Relaxed structures: Au5Sn with Fe on 4 of 20 Au sites

The cell and atoms relaxed within their starting symmetry. The learned potential PET-MAD chose the sites of any additives.

The crystal (Au16Fe4Sn4), relaxed in r2SCAN:
24
Lattice="7.5493 0.0817 -0.0083 0.8105 7.4456 0.0749 3.4358 3.1762 7.5893" pbc="T T T"
Au 3.021 5.043 0.11
Sn 4.585 7.459 0.127
Fe 6.499 1.072 0.18
Au 5.358 3.661 1.196
Fe 7.033 6.221 1.246
Fe 1.745 7.264 1.343
Au 2.671 2.499 1.433
Au 7.593 2.256 2.436
Fe 8.985 5.085 2.376
Au 5.816 8.394 2.513
Au 4.021 6.075 2.58
Au 6.469 4.797 3.557
Sn 3.833 3.516 3.805
Sn 8.032 7.164 3.904
Au 3.134 8.41 3.893
Au 8.672 3.523 4.825
Au 6.016 2.199 4.997
Au 5.385 7.059 5.134
Au 10.272 5.842 5.241
Au 7.666 5.718 6.443
Au 9.129 8.42 6.363
Au 4.195 9.591 6.441
Au 4.963 4.517 6.589
Sn 11.38 7.009 7.618
